Relaxed structures from a DFT study of NiCp adsorbed on Ni/Si-terminated NiSi(111)

They can include metastable forms and reference structures, such as a clean host or a free molecule. Learned potentials proposed many of the starting structures, and made any amorphous part.

A slab (C5H5Ni43Si48), relaxed in rev-vdW-DF2 with the first 51 atoms held:
101
Lattice="12.2077 0 0 -3.6401 9.4845 0 0 0 25" pbc="T T F"
Si 10.925 0.632 6
Si 5.643 3.794 6
Si 0.36 6.955 6
Ni 10.224 2.833 6.214
Ni 4.942 5.995 6.214
Ni -0.341 9.156 6.214
Si 5.426 0.475 6.349
Si 0.144 3.637 6.349
Si 7.069 6.798 6.349
Si 1.746 1.488 6.425
Si 8.671 4.65 6.425
Si 3.389 7.811 6.425
Ni 3.874 2.291 6.56
Ni -1.409 5.453 6.56
Ni 5.516 8.614 6.56
Si 8.455 1.331 6.774
Si 3.172 4.492 6.774
Si -2.11 7.654 6.774
Ni 6.365 2.25 7.511
Ni 1.083 5.412 7.511
Ni 8.008 8.573 7.511
Ni -0.119 1.743 7.78
Ni 6.806 4.905 7.78
Ni 1.523 8.066 7.78
Si 9.998 2.662 8.517
Si 4.716 5.824 8.517
Si -0.567 8.985 8.517
Ni 2.372 1.702 8.731
Ni 9.297 4.863 8.731
Ni 4.015 8.025 8.731
Si 6.102 0.357 8.942
Si 4.499 2.505 8.866
Si 0.82 3.518 8.942
Si -0.783 5.667 8.866
Si 7.745 6.68 8.942
Si 6.142 8.828 8.866
Ni 8.229 1.16 9.077
Ni 2.947 4.321 9.077
Ni -2.336 7.483 9.077
Si 0.603 0.2 9.291
Si 7.528 3.361 9.291
Si 2.246 6.522 9.291
Ni 10.721 1.119 10.028
Ni 5.438 4.28 10.028
Ni 0.156 7.441 10.028
Ni 4.236 0.612 10.296
Ni -1.046 3.773 10.296
Ni 5.879 6.934 10.296
Si 2.147 1.531 11.033
Si 9.072 4.692 11.033
Si 3.789 7.854 11.033
Ni 6.713 0.56 11.25
Ni 1.439 3.72 11.23
Ni 8.373 6.884 11.233
Si 8.857 1.333 11.41
Si 3.573 4.503 11.416
Si -1.694 7.694 11.434
Si 5.173 2.374 11.467
Si -0.114 5.536 11.474
Si 6.817 8.687 11.487
Ni 0.387 0.006 11.587
Ni 7.313 3.167 11.57
Ni 2.021 6.338 11.579
Si -0.315 2.224 11.787
Si 6.611 5.386 11.788
Si 1.309 8.548 11.774
Ni 9.774 3.124 12.528
Ni 4.495 6.299 12.526
Ni -0.801 9.476 12.644
Ni 3.32 2.618 12.845
Ni -1.994 5.757 12.839
Ni 4.929 8.928 12.852
Si 6.538 0.266 13.635
Si 1.266 3.49 13.623
Si 8.196 6.604 13.625
Ni 5.759 2.51 13.668
Ni 0.448 5.673 13.706
Ni 7.333 8.826 13.727
Si 7.882 3.199 13.927
Si 2.595 6.334 13.935
Ni 1.153 8.157 13.943
Si 9.49 1.229 14.031
Ni -0.537 1.861 13.968
Si 4.249 4.396 14.019
Ni 6.447 5.012 13.981
Si -1.055 7.517 14.012
Si -2.757 9.42 13.995
Si -1.101 4.066 14.239
Si 5.82 7.206 14.254
Si 4.24 0.94 14.389
Ni 2.011 1.671 14.76
C 4.168 0.969 16.419
C 2.69 0.78 16.542
H -1.418 9.288 16.663
H 4.846 0.188 16.785
C 4.398 2.366 16.807
H 5.377 2.841 16.825
C 2.117 2.029 16.864
C 3.19 2.99 17.011
H 1.081 2.197 17.157
H 3.045 4.046 17.236

A slab (C5H5Ni43Si48), relaxed in rev-vdW-DF2 with the first 51 atoms held:
101
Lattice="12.2077 0 0 -3.6401 9.4845 0 0 0 25" pbc="T T F"
Si 10.925 0.632 6
Si 5.643 3.794 6
Si 0.36 6.955 6
Ni 10.224 2.833 6.214
Ni 4.942 5.995 6.214
Ni -0.341 9.156 6.214
Si 5.426 0.475 6.349
Si 0.144 3.637 6.349
Si 7.069 6.798 6.349
Si 1.746 1.488 6.425
Si 8.671 4.65 6.425
Si 3.389 7.811 6.425
Ni 3.874 2.291 6.56
Ni -1.409 5.453 6.56
Ni 5.516 8.614 6.56
Si 8.455 1.331 6.774
Si 3.172 4.492 6.774
Si -2.11 7.654 6.774
Ni 6.365 2.25 7.511
Ni 1.083 5.412 7.511
Ni 8.008 8.573 7.511
Ni -0.119 1.743 7.78
Ni 6.806 4.905 7.78
Ni 1.523 8.066 7.78
Si 9.998 2.662 8.517
Si 4.716 5.824 8.517
Si -0.567 8.985 8.517
Ni 2.372 1.702 8.731
Ni 9.297 4.863 8.731
Ni 4.015 8.025 8.731
Si 6.102 0.357 8.942
Si 4.499 2.505 8.866
Si 0.82 3.518 8.942
Si -0.783 5.667 8.866
Si 7.745 6.68 8.942
Si 6.142 8.828 8.866
Ni 8.229 1.16 9.077
Ni 2.947 4.321 9.077
Ni -2.336 7.483 9.077
Si 0.603 0.2 9.291
Si 7.528 3.361 9.291
Si 2.246 6.522 9.291
Ni 10.721 1.119 10.028
Ni 5.438 4.28 10.028
Ni 0.156 7.441 10.028
Ni 4.236 0.612 10.296
Ni -1.046 3.773 10.296
Ni 5.879 6.934 10.296
Si 2.147 1.531 11.033
Si 9.072 4.692 11.033
Si 3.789 7.854 11.033
Ni 6.731 0.542 11.222
Ni 8.369 6.883 11.214
Ni 1.429 3.725 11.283
Si 8.865 1.339 11.415
Si 3.57 4.506 11.413
Si -1.705 7.652 11.415
Si 5.196 2.363 11.458
Si -0.109 5.528 11.516
Si 6.811 8.685 11.504
Ni 0.381 0.007 11.579
Ni 7.315 3.168 11.573
Ni 2.026 6.327 11.563
Si -0.331 2.216 11.791
Si 6.622 5.393 11.792
Si 1.313 8.548 11.786
Ni 9.761 3.14 12.534
Ni -0.81 9.449 12.532
Ni 4.477 6.304 12.568
Ni 3.3 2.571 12.777
Ni -1.996 5.777 12.886
Ni 4.921 8.953 12.873
Si 6.53 0.316 13.624
Si 8.177 6.622 13.62
Ni 5.712 2.542 13.703
Si 1.321 3.43 13.728
Ni 7.35 8.863 13.734
Ni 0.477 5.694 13.752
Si 0.924 0.048 13.948
Si 7.847 3.216 13.944
Si 2.593 6.596 13.867
Si 9.497 1.266 14.045
Ni -0.488 1.873 13.994
Si 4.216 4.357 13.989
Ni 6.412 5.036 13.982
Si -1.085 7.58 14.036
Ni 1.088 8.268 13.982
Si 4.159 0.965 14.239
Si -1.095 4.059 14.201
Si 5.83 7.24 14.276
Ni 2.396 4.816 15.306
H 1.308 2.644 16.875
H 3.98 3.099 16.944
C 1.793 3.614 16.96
C 3.197 3.853 16.993
H 0.054 5.036 17.05
C 1.129 4.88 17.057
C 3.401 5.273 17.114
H 4.364 5.776 17.153
C 2.121 5.897 17.166
H 1.933 6.966 17.227

A slab (C5H5Ni43Si48), relaxed in rev-vdW-DF2 with the first 51 atoms held:
101
Lattice="12.2077 0 0 -3.6401 9.4845 0 0 0 25" pbc="T T F"
Si 10.925 0.632 6
Si 5.643 3.794 6
Si 0.36 6.955 6
Ni 10.224 2.833 6.214
Ni 4.942 5.995 6.214
Ni -0.341 9.156 6.214
Si 5.426 0.475 6.349
Si 0.144 3.637 6.349
Si 7.069 6.798 6.349
Si 1.746 1.488 6.425
Si 8.671 4.65 6.425
Si 3.389 7.811 6.425
Ni 3.874 2.291 6.56
Ni -1.409 5.453 6.56
Ni 5.516 8.614 6.56
Si 8.455 1.331 6.774
Si 3.172 4.492 6.774
Si -2.11 7.654 6.774
Ni 6.365 2.25 7.511
Ni 1.083 5.412 7.511
Ni 8.008 8.573 7.511
Ni -0.119 1.743 7.78
Ni 6.806 4.905 7.78
Ni 1.523 8.066 7.78
Si 9.998 2.662 8.517
Si 4.716 5.824 8.517
Si -0.567 8.985 8.517
Ni 2.372 1.702 8.731
Ni 9.297 4.863 8.731
Ni 4.015 8.025 8.731
Si 6.102 0.357 8.942
Si 4.499 2.505 8.866
Si 0.82 3.518 8.942
Si -0.783 5.667 8.866
Si 7.745 6.68 8.942
Si 6.142 8.828 8.866
Ni 8.229 1.16 9.077
Ni 2.947 4.321 9.077
Ni -2.336 7.483 9.077
Si 0.603 0.2 9.291
Si 7.528 3.361 9.291
Si 2.246 6.522 9.291
Ni 10.721 1.119 10.028
Ni 5.438 4.28 10.028
Ni 0.156 7.441 10.028
Ni 4.236 0.612 10.296
Ni -1.046 3.773 10.296
Ni 5.879 6.934 10.296
Si 2.147 1.531 11.033
Si 9.072 4.692 11.033
Si 3.789 7.854 11.033
Ni 6.732 0.542 11.222
Ni 8.369 6.883 11.213
Ni 1.429 3.725 11.284
Si 8.865 1.339 11.415
Si 3.57 4.506 11.413
Si -1.705 7.653 11.415
Si 5.197 2.363 11.457
Si -0.11 5.528 11.518
Si 6.811 8.686 11.505
Ni 0.381 0.008 11.579
Ni 7.315 3.168 11.573
Ni 2.025 6.327 11.563
Si -0.331 2.216 11.791
Si 6.622 5.394 11.791
Si 1.314 8.548 11.786
Ni 9.761 3.141 12.535
Ni -0.81 9.449 12.532
Ni 4.477 6.303 12.569
Ni 3.3 2.57 12.776
Ni -1.997 5.778 12.886
Ni 4.921 8.953 12.872
Si 6.531 0.315 13.624
Si 8.177 6.624 13.619
Ni 5.712 2.541 13.703
Si 1.318 3.429 13.725
Ni 7.349 8.864 13.735
Ni 0.475 5.695 13.755
Si 0.923 0.051 13.949
Si 7.847 3.216 13.945
Si 2.593 6.592 13.867
Si 9.496 1.265 14.045
Ni -0.49 1.875 13.993
Si 4.218 4.355 13.987
Ni 6.413 5.036 13.981
Si -1.086 7.582 14.035
Ni 1.089 8.266 13.981
Si 4.162 0.963 14.238
Si -1.099 4.063 14.205
Si 5.83 7.24 14.278
Ni 2.398 4.803 15.304
H 3.342 2.662 16.942
H 0.677 3.132 16.918
C 2.861 3.636 17.001
C 1.459 3.884 16.99
C 3.529 4.905 17.078
H 4.605 5.058 17.102
C 1.256 5.3 17.074
H 0.294 5.807 17.077
C 2.532 5.928 17.139
H 2.717 6.997 17.199

A slab (C5H5Ni43Si48), relaxed in rev-vdW-DF2 with the first 51 atoms held:
101
Lattice="12.2077 0 0 -3.6401 9.4845 0 0 0 25" pbc="T T F"
Si 10.925 0.632 6
Si 5.643 3.794 6
Si 0.36 6.955 6
Ni 10.224 2.833 6.214
Ni 4.942 5.995 6.214
Ni -0.341 9.156 6.214
Si 5.426 0.475 6.349
Si 0.144 3.637 6.349
Si 7.069 6.798 6.349
Si 1.746 1.488 6.425
Si 8.671 4.65 6.425
Si 3.389 7.811 6.425
Ni 3.874 2.291 6.56
Ni -1.409 5.453 6.56
Ni 5.516 8.614 6.56
Si 8.455 1.331 6.774
Si 3.172 4.492 6.774
Si -2.11 7.654 6.774
Ni 6.365 2.25 7.511
Ni 1.083 5.412 7.511
Ni 8.008 8.573 7.511
Ni -0.119 1.743 7.78
Ni 6.806 4.905 7.78
Ni 1.523 8.066 7.78
Si 9.998 2.662 8.517
Si 4.716 5.824 8.517
Si -0.567 8.985 8.517
Ni 2.372 1.702 8.731
Ni 9.297 4.863 8.731
Ni 4.015 8.025 8.731
Si 6.102 0.357 8.942
Si 4.499 2.505 8.866
Si 0.82 3.518 8.942
Si -0.783 5.667 8.866
Si 7.745 6.68 8.942
Si 6.142 8.828 8.866
Ni 8.229 1.16 9.077
Ni 2.947 4.321 9.077
Ni -2.336 7.483 9.077
Si 0.603 0.2 9.291
Si 7.528 3.361 9.291
Si 2.246 6.522 9.291
Ni 10.721 1.119 10.028
Ni 5.438 4.28 10.028
Ni 0.156 7.441 10.028
Ni 4.236 0.612 10.296
Ni -1.046 3.773 10.296
Ni 5.879 6.934 10.296
Si 2.147 1.531 11.033
Si 9.072 4.692 11.033
Si 3.789 7.854 11.033
Ni 6.71 0.563 11.219
Ni 8.365 6.885 11.239
Ni 1.438 3.723 11.251
Si 8.858 1.345 11.408
Si 5.169 2.389 11.444
Si 3.573 4.514 11.422
Si -1.707 7.69 11.407
Si -0.122 5.532 11.456
Si 6.816 8.69 11.498
Ni 0.387 0.01 11.595
Ni 7.306 3.175 11.571
Ni 2.025 6.332 11.587
Si -0.325 2.221 11.797
Si 6.607 5.392 11.794
Si 1.313 8.541 11.809
Ni 9.775 3.14 12.529
Ni 4.501 6.296 12.54
Ni -0.804 9.469 12.62
Ni 3.292 2.615 12.838
Ni -2.006 5.767 12.848
Ni 4.93 8.949 12.816
Si 6.552 0.386 13.55
Si 1.265 3.389 13.645
Si 8.14 6.629 13.633
Ni 5.747 2.574 13.656
Ni 0.455 5.621 13.668
Ni 7.334 8.831 13.736
Si 7.886 3.254 13.924
Si -1.052 7.523 13.938
Si 0.902 0.028 13.973
Si 9.48 1.251 14.036
Ni -0.517 1.848 13.992
Si 4.242 4.378 14.037
Ni 6.427 5.056 13.983
Si 2.6 6.215 13.978
Ni 1.138 8.149 14.058
Si 4.204 0.981 14.223
Si -1.094 4.055 14.233
Si 5.722 7.278 14.403
Ni 3.583 8.075 14.789
C 4.331 0.554 16.184
C 0.945 8.558 16.159
H 0.187 7.86 16.513
C 2.344 8.354 16.495
H 3.397 0.904 16.649
C 5.605 1.148 16.612
H 5.774 2.22 16.709
C 6.561 0.166 16.774
H 2.693 7.419 16.945
H 7.595 0.339 17.073

A slab (C5H5Ni43Si48), relaxed in rev-vdW-DF2 with the first 51 atoms held:
101
Lattice="12.2077 0 0 -3.6401 9.4845 0 0 0 25" pbc="T T F"
Si 10.925 0.632 6
Si 5.643 3.794 6
Si 0.36 6.955 6
Ni 10.224 2.833 6.214
Ni 4.942 5.995 6.214
Ni -0.341 9.156 6.214
Si 5.426 0.475 6.349
Si 0.144 3.637 6.349
Si 7.069 6.798 6.349
Si 1.746 1.488 6.425
Si 8.671 4.65 6.425
Si 3.389 7.811 6.425
Ni 3.874 2.291 6.56
Ni -1.409 5.453 6.56
Ni 5.516 8.614 6.56
Si 8.455 1.331 6.774
Si 3.172 4.492 6.774
Si -2.11 7.654 6.774
Ni 6.365 2.25 7.511
Ni 1.083 5.412 7.511
Ni 8.008 8.573 7.511
Ni -0.119 1.743 7.78
Ni 6.806 4.905 7.78
Ni 1.523 8.066 7.78
Si 9.998 2.662 8.517
Si 4.716 5.824 8.517
Si -0.567 8.985 8.517
Ni 2.372 1.702 8.731
Ni 9.297 4.863 8.731
Ni 4.015 8.025 8.731
Si 6.102 0.357 8.942
Si 4.499 2.505 8.866
Si 0.82 3.518 8.942
Si -0.783 5.667 8.866
Si 7.745 6.68 8.942
Si 6.142 8.828 8.866
Ni 8.229 1.16 9.077
Ni 2.947 4.321 9.077
Ni -2.336 7.483 9.077
Si 0.603 0.2 9.291
Si 7.528 3.361 9.291
Si 2.246 6.522 9.291
Ni 10.721 1.119 10.028
Ni 5.438 4.28 10.028
Ni 0.156 7.441 10.028
Ni 4.236 0.612 10.296
Ni -1.046 3.773 10.296
Ni 5.879 6.934 10.296
Si 2.147 1.531 11.033
Si 9.072 4.692 11.033
Si 3.789 7.854 11.033
Ni 6.73 0.55 11.231
Ni 1.436 3.721 11.233
Ni 8.361 6.888 11.257
Si 8.859 1.355 11.419
Si 3.565 4.473 11.396
Si -1.706 7.668 11.419
Si 5.173 2.362 11.485
Si -0.099 5.529 11.488
Si 6.798 8.694 11.487
Ni 0.369 0.005 11.576
Ni 7.304 3.162 11.571
Ni 2.037 6.343 11.594
Si -0.32 2.224 11.792
Si 6.641 5.378 11.783
Si 1.321 8.552 11.801
Ni 4.522 6.246 12.445
Ni 9.778 3.154 12.542
Ni -0.803 9.464 12.54
Ni 3.286 2.608 12.843
Ni -1.973 5.776 12.861
Ni 4.899 8.936 12.873
Si 6.538 0.361 13.625
Si 1.272 3.419 13.634
Ni 5.711 2.536 13.73
Ni 0.479 5.68 13.72
Si 8.184 6.58 13.661
Ni 7.352 8.803 13.708
Si 0.927 0.014 13.93
Si 7.855 3.206 13.93
Si 9.517 1.27 14.002
Ni -0.487 1.848 13.983
Si 4.212 4.4 14.026
Ni 6.41 5.035 13.98
Si 2.652 6.314 13.959
Si -1.04 7.553 14.043
Ni 1.157 8.192 13.997
Si 4.152 0.928 14.244
Si -1.066 4.069 14.24
Si 5.733 7.229 14.198
Ni 3.637 8.113 15.097
H 6.706 1.041 16.732
H 9.221 0.064 16.779
C 4.665 8.964 16.834
C 3.343 9.476 16.811
C 3.203 7.17 16.936
C 4.59 7.533 16.907
H 1.35 8.437 16.907
C 2.434 8.374 16.888
H 2.808 6.161 17.022
H 5.428 6.85 17.024
